Relaxed structures: amorphous Ge30As6Te64

A learned potential made each cell by melting and quenching, and DFT then relaxed it at 0 K.

A cell of the glass, with its volume free (6 As, 30 Ge and 64 Te atoms), relaxed in r2SCAN+rVV10:
100
Lattice="14.9388 0 0 0 14.9388 0 0 0 14.9388" pbc="T T T"
Ge 3.665 13.191 0.167
Te 9.397 7.595 0.269
Ge 12.398 2.765 1.122
Te 9.708 11.382 1.226
Te 7.811 0.26 1.319
Te 5.643 9.157 1.391
Te 13.811 13.152 1.415
Te 3.677 0.592 1.486
Te 7.065 4.156 1.694
Ge 11.223 13.498 1.667
Te 13.284 5.383 1.823
Te 1.838 7.567 1.951
Te 13.04 9.383 2.019
Ge 0.864 0.902 2.224
Ge 1.953 10.173 2.227
Te 9.195 2.528 2.456
Te 5.181 6.751 2.612
Te 1.917 3.438 2.858
Ge 10.637 5.862 2.89
Te 4.287 10.934 3.108
Ge 7.734 6.25 3.347
Te 8.055 11.513 3.442
Te 13.14 1.82 3.633
Ge 4.824 14.308 3.654
Ge 14.913 9.922 3.78
Ge 7.748 14.215 3.832
Ge 14.39 4.078 3.852
Te 10.623 14.329 4.093
Te 11.202 8.195 4.203
Te 2.4 13.304 4.527
Te 1.04 7.688 4.637
Ge 10.584 11.672 4.784
Te 5.345 1.598 5.062
Ge 3.033 2.688 5.194
Te 11.175 4.42 5.284
Te 13.856 11.666 5.475
Te 7.199 4.753 5.626
As 13.587 5.501 5.837
Te 3.178 5.145 5.996
Te 5.23 8.254 6.15
Te 9.132 8.365 6.052
Te 1.242 1.285 6.465
Te 5.93 12.478 6.548
Ge 9.355 5.835 6.683
Ge 3.326 12.058 6.656
Te 9.383 1.761 7.174
Te 9.654 12.34 7.266
Ge 5.366 5.849 7.537
Te 14.865 8.307 7.593
Te 3.294 9.532 7.632
Ge 14.67 10.98 7.934
Te 13.214 14.558 7.929
As 1.359 3.33 8.186
Te 13.801 4.218 8.178
As 12.236 8.477 8.158
Ge 6.584 14.569 8.246
Ge 10.598 14.594 8.25
Te 1.826 12.594 8.81
Te 7.102 8.613 8.953
As 12.435 10.795 9.114
Ge 5.616 10.907 9.079
Te 9.486 5.357 9.214
Te 4.036 14.826 9.224
Te 6.134 2.937 9.282
As 8.791 2.801 9.494
Te 2.912 5.977 9.714
Ge 0.149 6.657 9.97
Te 7.653 12.699 10.065
Ge 13.825 0.534 10.314
Te 1.011 2.012 10.484
Te 12.151 7.303 10.587
Te 10.041 14.744 10.823
Te 8.86 9.231 11.049
Te 11.829 1.991 11.083
Ge 13.227 9.629 11.129
Te 0.873 9.19 11.254
As 4.716 0.032 11.749
Ge 6.002 3.602 11.845
Te 4.802 10.524 11.901
Te 13.931 13.404 11.912
Ge 5.968 12.885 12.101
Ge 2.628 5.34 12.202
Te 6.426 6.122 12.397
Te 14.927 5.218 12.594
Te 2.555 14.004 12.772
Te 3.663 3.049 12.853
Te 7.599 2.064 13.193
Te 7.108 9.427 13.174
Te 9.799 3.894 13.342
Te 12.402 10.533 13.417
Ge 0.612 7.68 13.454
Te 3.212 7.342 13.795
Te 11.628 6.527 13.966
Ge 13.436 14.643 14.208
Ge 8.031 5.47 14.408
Te 10.851 0.145 14.576
Te 14.872 1.885 14.723
Te 6.356 12.82 14.718
Ge 14.412 9.511 14.759
Te 1.62 11.123 14.757

A cell of the glass, with its volume free (6 As, 30 Ge and 64 Te atoms), relaxed in r2SCAN+rVV10:
100
Lattice="14.9676 0 0 0 14.9676 0 0 0 14.9676" pbc="T T T"
Te 14.463 2.279 0.369
Ge 8.64 2.891 0.711
Ge 10.006 6.627 0.71
Te 5.157 11.039 0.654
Te 1.605 13.321 0.77
Ge 8.001 11.545 0.922
Te 11.134 11.74 1.006
Te 2.944 3.428 1.233
Te 3.174 7.992 1.406
Ge 1.796 5.764 1.52
Te 3.909 14.758 1.468
Ge 5.399 4.246 1.812
As 11.948 7.682 1.853
Te 10.562 1.336 2.073
Te 12.526 3.303 2.057
Te 6.547 1.979 2.271
Te 8.699 5.1 2.353
Ge 10.746 9.703 2.666
Te 7.805 13.554 2.736
Te 8.159 9.294 2.755
Ge 4.748 12.368 3.09
Te 1.944 11.539 3.206
Te 0.563 5.5 3.802
Te 0.407 8.273 3.761
Te 0.158 0.365 3.88
Te 4.774 5.793 3.869
Te 11.429 6.452 4.098
Te 5.073 9.889 4.805
Te 11.889 10.487 4.849
Te 7.151 6.756 5.011
Ge 1.51 13.416 4.973
Ge 13.126 8.206 5.09
Te 8.624 12.393 5.332
Te 10.389 2.212 5.377
Te 3.068 2.208 5.485
Ge 7.734 9.734 5.45
Te 7.144 2.863 5.673
Te 11.583 14.727 5.957
Te 3.862 13.858 6.151
Ge 14.179 0.489 6.354
Te 13.913 3.145 6.616
As 4.857 3.914 6.589
Ge 3.943 11.266 6.744
Te 2.166 5.843 7.067
Te 1.521 10.275 7.133
Te 0.139 12.753 7.145
Ge 1.453 3.341 7.183
Ge 6.774 12.876 7.195
Te 5.908 6.904 7.539
Te 9.924 7.405 7.488
Te 13.678 7.84 7.6
As 11.971 5.762 7.766
Te 10.443 2.864 8.136
Ge 7.85 3.456 8.139
Te 11.318 11.8 8.36
Te 7.39 10.63 8.598
Te 8.083 14.753 8.586
Ge 8.065 5.936 8.657
As 4.836 10.082 8.748
Ge 10.887 14.59 8.75
Te 5.357 2.877 9.065
Ge 2.58 5.473 9.627
Te 1.805 2.948 9.783
Te 14.064 14.966 9.788
Ge 9.977 9.446 9.859
Te 4.253 14.339 10.129
Te 12.463 5.304 10.355
Ge 4.411 11.709 10.54
Te 1.067 7.348 10.571
Te 5.01 5.52 10.728
Ge 12.333 11.666 10.748
Te 12.76 9.041 10.85
Te 8.43 7.087 11.092
Ge 6.933 14.509 11.085
Te 8.589 3.208 11.407
As 14.227 13.076 11.646
Ge 10.21 5.218 11.714
Ge 12.834 1.283 11.791
Te 2.226 11.258 11.855
Te 9.999 11.597 12.005
Te 5.041 8.136 12.071
Te 6.531 11.887 12.05
Te 10.248 1.072 12.204
Ge 2.568 8.696 12.218
Te 14.192 3.307 12.765
Ge 3.97 14.88 12.77
Te 5.413 2.037 13.136
Te 1.483 0.136 13.316
Ge 3.792 4.182 13.449
As 12.838 8.724 13.492
Te 12.757 14.266 13.511
Ge 10.836 10.107 13.973
Te 11.288 4.994 14.083
Te 8.797 8.475 14.199
Ge 1.466 8.421 14.414
Te 14.649 10.421 14.38
Ge 5.297 13.38 14.351
Te 6.023 5.383 14.537
Te 0.106 6.208 14.561
Te 7.741 14.247 14.69

A cell of the glass, with its volume free (6 As, 30 Ge and 64 Te atoms), relaxed in r2SCAN+rVV10:
100
Lattice="14.9536 0 0 0 14.9536 0 0 0 14.9536" pbc="T T T"
Te 3.586 11.668 0.262
Te 5.545 7.731 0.427
Te 0.547 8.189 0.377
Te 11.937 8.199 0.51
Ge 8.683 2.837 0.629
Ge 9.363 7.845 0.827
Te 14.685 12.52 0.755
Te 5.242 0.694 1.284
Te 6.818 4.318 1.545
Te 12.188 5.263 1.628
Te 3.25 5.517 1.684
Te 9.489 0.911 2.174
Te 6.821 11.176 2.23
Ge 3.838 13.618 2.246
Ge 1.897 7.635 2.529
Te 12.821 2.445 2.577
Te 11.212 11.821 2.568
Ge 2.493 2.085 2.666
Te 12.983 9.616 2.827
Te 3.296 9.738 3.2
Te 8.899 7.575 3.33
Te 0.281 3.679 3.374
Ge 6.29 8.452 3.531
Te 1.636 14.516 3.497
Ge 8.822 10.898 4.084
Te 5.348 12.626 4.233
Te 8.9 3.02 4.332
Te 4.424 2.236 4.759
Ge 11.409 3.071 4.796
Te 0.532 7.319 4.778
Te 4.609 6.278 4.861
Te 11.342 13.422 4.921
Te 8.535 13.553 4.875
Te 14.67 11.475 4.975
Te 12.003 5.577 5.22
Ge 1.656 9.649 5.231
Ge 3.171 14.183 5.877
Te 11.218 9.269 6.033
Ge 5.909 4.224 6.153
Te 7.096 9.265 6.196
Te 14.435 1.481 6.252
As 11.815 1.402 6.574
Ge 4.771 8.083 6.765
Te 2.713 1.67 6.866
Te 8.581 5.989 6.947
Ge 13.31 10.471 7.001
Te 7.954 1.431 7.302
Te 3.144 10.138 7.329
Te 1.408 12.892 7.549
Ge 12.89 5.273 7.622
Te 0.547 4.909 7.725
Te 5.428 13.577 8.098
Ge 8.99 3.711 8.269
Te 14.725 8.68 8.252
Te 4.356 4.262 8.41
Te 8.699 11.889 8.393
As 10.46 8.583 8.45
Te 11.649 3.129 8.661
Te 12.75 12.389 8.689
Ge 5.028 6.697 8.832
Te 14.892 0.775 8.853
Ge 12.558 7.37 8.92
Ge 7.427 6.548 9.275
As 6.651 0.509 9.456
Ge 10.859 10.818 9.509
Ge 3.14 13.447 9.454
Ge 6.659 10.588 9.899
Te 0.415 3.627 10.169
Ge 8.302 13.779 10.221
Te 10.578 0.047 10.615
Te 8.145 4.429 10.62
Te 2.733 0.768 10.677
Te 8.131 8.47 10.865
Te 2.93 11.473 11.168
Te 4.446 7.512 11.273
Te 1.754 8.104 11.334
Te 12.666 6.81 11.441
Ge 0.194 5.91 11.465
Te 10.813 10.754 12.144
Te 7.44 12.176 12.062
Te 13.768 14.32 12.14
Te 13.701 10.31 12.36
As 4.54 14.935 12.464
Ge 10.143 0.882 13.045
Te 4.103 3.867 13.143
Ge 3.015 13.165 13.133
Te 7.796 1.976 13.297
Te 12.083 2.627 13.35
Te 9.404 6.226 13.67
As 12.714 12.406 13.661
Te 0.066 4.762 13.834
Ge 0.788 14.063 13.806
Ge 6.526 5.448 14.068
As 2.445 5.809 14.126
Ge 3.736 1.49 14.231
Ge 1.028 10.594 14.272
Te 7.676 9.452 14.573
Ge 10.597 4.196 14.811
Te 1.206 1.419 14.893
Te 10.176 14.012 14.856

A cell of the glass, with its volume free (6 As, 30 Ge and 64 Te atoms), relaxed in r2SCAN+rVV10:
100
Lattice="15.003 0 0 0 15.003 0 0 0 15.003" pbc="T T T"
As 8.099 13.738 0.733
Te 7.575 2.999 0.927
Ge 13.497 4.827 0.899
Te 12.042 8.719 0.943
Te 4.018 10.203 1.147
Te 5.584 14.463 1.068
Te 5.264 5.956 1.195
Te 14.731 2.544 1.397
Te 12.638 13.509 1.653
Te 11.048 4.737 1.849
Te 2.102 14.442 1.763
Te 2.51 6.096 1.938
As 11.529 0.874 2.085
Ge 9.671 8.829 2.059
Te 7.262 11.776 2.247
Te 14.489 6.674 2.568
Ge 2.746 12.018 2.552
Te 9.095 0.233 2.782
Te 6.151 8.127 2.936
Ge 6.572 4.401 3.049
Ge 14.814 13.838 3.005
Te 9.609 11.043 3.447
Te 0.379 11.315 3.411
Te 8.555 6.99 3.627
Te 4.333 3.1 4.048
Te 11.899 3.671 4.25
Ge 2.977 5.344 4.523
Ge 4.246 12.32 4.57
Ge 13.797 5.409 4.775
Te 14.506 0.511 4.946
Te 1.714 8.335 5.008
Ge 2.235 0.533 5.068
Te 5.661 14.455 5.114
Te 12.67 9.282 5.383
Te 5.727 10.304 5.388
Te 0.877 4.134 5.7
Te 8.669 3.102 5.811
Te 8.653 13.763 5.788
Te 11.49 13.384 6.058
Te 4.982 6.249 6.44
Te 2.455 12.999 6.372
Ge 3.847 8.703 6.474
Ge 12.949 6.247 6.952
Ge 11.598 10.97 7.006
Ge 4.585 3.425 7.124
Te 0.265 9.686 7.147
Te 10.438 6.868 7.215
Te 2.567 1.685 7.55
Te 6.839 1.981 7.512
Ge 4.499 14.381 7.621
Ge 10.105 4.314 7.681
Te 12.703 3.712 7.767
As 14.051 13.432 7.816
Te 9.197 10.214 7.852
Ge 8.207 12.652 8.129
Ge 14.654 7.309 8.456
Te 2.838 9.835 8.597
Te 5.791 11.876 8.788
Te 6.453 7.31 8.883
Te 12.652 0.224 9.094
Te 13.153 11.241 9.118
Te 1.856 6.04 9.18
Te 1.175 13.736 9.445
Te 4.303 3.694 9.895
Te 8.75 3.955 10.039
Te 9.255 13.87 10.194
Ge 6.351 5.129 10.273
Ge 10.285 9.799 10.323
Ge 14.681 0.446 10.72
Te 13.312 7.751 10.674
Ge 10.38 6.126 10.776
Te 0.627 2.864 10.862
Ge 6.307 13.462 11.016
Te 8.421 8.035 11.138
Te 11.53 2.513 11.301
As 0.406 9.165 11.452
Ge 1.944 7.214 11.574
Ge 9.202 11.663 11.656
Te 3.623 13.895 11.895
Te 4.138 8.585 12.16
Te 6.861 1.266 12.308
Ge 13.664 3.462 12.436
Te 6.485 5.663 12.838
Te 6.875 11.649 12.879
Ge 9.615 3.233 13.205
Te 1.779 12.231 13.205
Te 14.368 14.501 13.152
Te 1.57 5.573 13.537
Te 10.675 5.691 13.521
As 13.647 5.705 13.509
Te 11.008 11.857 13.548
Ge 4.85 0.368 13.719
As 10.68 9.23 13.741
Ge 6.061 3.293 13.846
Ge 2.769 9.955 13.885
Te 0.198 9.314 14.07
Ge 13.645 1.74 14.184
Te 3.572 2.583 14.189
Te 11.058 1.17 14.479
Te 8.29 8.838 14.872

A cell of the glass, with its volume free (6 As, 30 Ge and 64 Te atoms), relaxed in r2SCAN+rVV10:
100
Lattice="14.8414 0 0 0 14.8414 0 0 0 14.8414" pbc="T T T"
Ge 13.01 14.745 0.287
Te 7.318 6.096 0.497
Te 7.578 10.293 0.534
Te 4.311 11.103 0.535
Te 11.053 4.291 0.556
Ge 10.027 9.346 0.605
Ge 8.934 13.647 0.686
Te 4.012 2.169 0.954
Te 7.158 0.738 1.331
Te 11.669 11.292 1.33
Te 1.264 8.309 1.444
Te 0.325 4.408 1.513
Te 10.836 0.604 1.561
Te 4.209 6.479 1.572
Te 0.334 14.689 1.747
Te 10.139 7.795 2.713
Te 0.606 10.65 2.801
Ge 3.183 11.147 2.874
Ge 12.77 8.544 2.987
Te 8.056 12.528 3.016
Te 4.846 3.951 3.054
As 5.717 7.807 3.342
Te 3.76 13.592 3.387
Ge 1.462 6.372 3.474
Te 13.993 13.504 3.909
Te 13.021 2.717 4.013
Te 8.738 3.617 4.09
Te 13.673 6.324 4.312
Ge 4.216 9.491 4.38
Ge 8.508 9.744 4.411
Te 10.146 14.621 4.631
As 1.394 1.287 4.923
Ge 6.025 13.318 4.862
Ge 10.742 2.369 5.181
Te 5.104 1.904 5.275
Te 5.64 6.121 5.351
As 13.891 0.79 5.587
Te 2.163 8.516 5.634
Te 1.769 3.768 5.667
Te 12.567 8.877 5.671
Te 10.607 11.134 5.73
Te 5.832 10.818 5.948
Ge 7.55 2.296 6.006
Ge 10.843 6.68 6.049
Te 8.442 7.947 6.718
Te 8.431 14.775 6.801
Ge 2.124 0.153 7.007
Ge 3.49 6.577 6.981
Ge 14.427 4.517 7.099
Te 0.823 12.723 7.125
Te 4.715 14.506 7.284
Te 10.93 3.058 7.694
Ge 9.665 9.927 7.881
Te 7.982 3.626 8.239
Te 5.08 4.214 8.344
Te 13.973 2.313 8.618
Te 11.649 6.376 8.592
Te 4.799 8.239 8.714
Te 1.371 5.794 8.915
Te 12.428 12.731 8.944
Te 0.955 9.526 9.145
Te 8.156 11.684 9.14
Te 1.725 1.449 9.229
Te 11.594 9.062 9.423
Te 4.205 12.281 9.479
Ge 1.548 12.087 9.558
Ge 5.868 6.13 9.958
As 8.311 6.562 10.243
Ge 10.233 12.794 10.313
Te 5.705 1.38 10.531
Ge 2.864 4.083 10.523
Te 9.849 0.517 10.647
Ge 2.911 8.1 10.74
Te 13.383 14.441 11.128
Te 11.194 4.016 11.35
Te 14.171 8.917 11.294
Te 0.237 4.984 11.546
Ge 4.667 14.046 11.461
Te 7.73 8.696 11.711
Ge 0.734 13.094 11.743
As 8.72 4.666 11.866
Te 3.861 10.258 12.025
Ge 7.637 0.527 12.07
Te 4.498 5.861 12.147
Te 10.51 11.652 12.636
Ge 1.018 7.334 12.686
Te 6.685 13.052 12.822
Te 2.555 14.614 12.841
Te 10.914 7.98 13.257
Te 13.735 1.737 13.421
Ge 10.902 2.226 13.469
Te 0.202 11.593 13.796
Ge 9.489 5.836 13.922
Te 7.723 2.359 13.983
Ge 6.578 8.233 14.031
Ge 12.602 12.527 13.963
Ge 13.509 4.963 14.217
As 4.108 8.687 14.264
Te 2.365 3.957 14.504
Te 13.551 7.755 14.626

A cell of the glass, with its volume free (6 As, 30 Ge and 64 Te atoms), relaxed in r2SCAN+rVV10:
100
Lattice="15.1488 0 0 0 15.1488 0 0 0 15.1488" pbc="T T T"
Te 5.26 13.218 0.061
Te 1.701 14.322 0.336
Ge 1.521 3.211 0.37
As 3.908 2.451 0.626
Ge 4.618 6.42 0.608
Te 13.382 12.575 0.615
Te 6.616 8.15 0.685
Ge 11.918 4.435 1.019
Te 9.358 5.069 1.214
Te 2.476 7.68 1.389
Ge 0.529 1.245 1.461
Te 11.076 9.565 1.724
Ge 13.249 1.406 1.953
Te 5.087 4.278 2.054
Te 11.308 14.786 2.155
Te 1.018 4.667 2.489
Ge 5.2 12.73 2.634
Ge 12.613 11.365 2.853
Te 3.358 10.972 3.233
Ge 12.629 3.478 3.286
Te 7.485 11.799 3.423
Te 0.427 13.277 3.489
Te 4.313 15.041 3.518
Te 1.538 2.143 3.72
Te 13.807 7.426 3.693
Ge 11.221 7.939 3.708
As 5.187 9.15 3.728
Ge 10.064 5.692 3.846
Te 7.543 6.625 4.068
Te 3.316 7.295 4.126
Te 14.868 10.553 4.052
Te 11.499 13.228 4.429
Te 10.485 2.593 4.531
Ge 13.555 5.149 4.993
Te 2.374 14.14 5.308
Te 6.208 2.565 5.554
Te 10.596 9.426 5.79
Ge 5.19 10.061 6.031
Te 6.504 12.332 6.034
Ge 11.337 0.519 6.076
Te 0.712 4.721 6.268
Te 13.909 1.1 6.413
Te 7.075 5.185 6.356
Te 11.368 5.264 6.532
Ge 4.701 6.605 6.642
Te 2.779 10.001 7.122
Te 13.107 11.917 7.182
Ge 11.667 7.717 7.424
Te 14.226 8.35 7.902
Te 6.309 8.583 8.032
Te 3.709 4.674 8.097
Te 0.602 12.729 8.123
Te 6.469 1.808 8.177
Te 3.305 1.088 8.387
Te 10.556 1.405 8.511
Ge 15.118 5.923 8.478
As 8.436 15.07 8.455
Ge 14.387 14.951 8.614
Te 5.417 12.612 8.992
Te 9.677 11.948 9.099
Ge 4.428 10.13 9.152
Ge 3 13.73 9.247
Te 0.734 1.939 9.429
Te 10.147 7.761 9.536
Ge 12.192 12.394 9.535
Ge 9.579 5.074 9.568
Te 2.149 6.299 9.879
Te 13.384 4.712 9.993
As 0.232 9.989 10.434
Te 7.006 5.58 10.483
As 12.758 14.692 10.471
Ge 12.938 7.35 10.689
Te 7.954 0.138 11.036
Te 12.966 10.563 11.287
Te 4.271 2.204 11.401
Ge 8.935 12.864 11.425
Te 3.843 9.478 11.563
Ge 1.725 2.093 11.934
Te 0.341 7.856 11.917
Te 3.405 13.639 11.935
Ge 1.909 11.307 12.007
Te 10.442 4.398 12.198
Te 7.153 11.14 12.231
Te 14.426 13.595 12.281
Ge 7.907 4.996 12.796
Ge 11.752 6.649 12.838
Ge 1.36 15.022 12.961
Te 0.499 4.014 13.213
Te 4.441 5.837 13.253
Te 10.83 12.922 13.252
Te 9.879 8.419 13.354
Ge 4.798 3.298 13.68
Te 7.319 2.714 13.856
Ge 8.361 6.733 14.522
Te 2.1 10.802 14.588
Te 8.736 13.903 14.741
As 7.371 11.676 14.794
Te 12.097 2.173 14.864
Te 13.302 6.267 14.946
Te 14.608 10.155 14.949
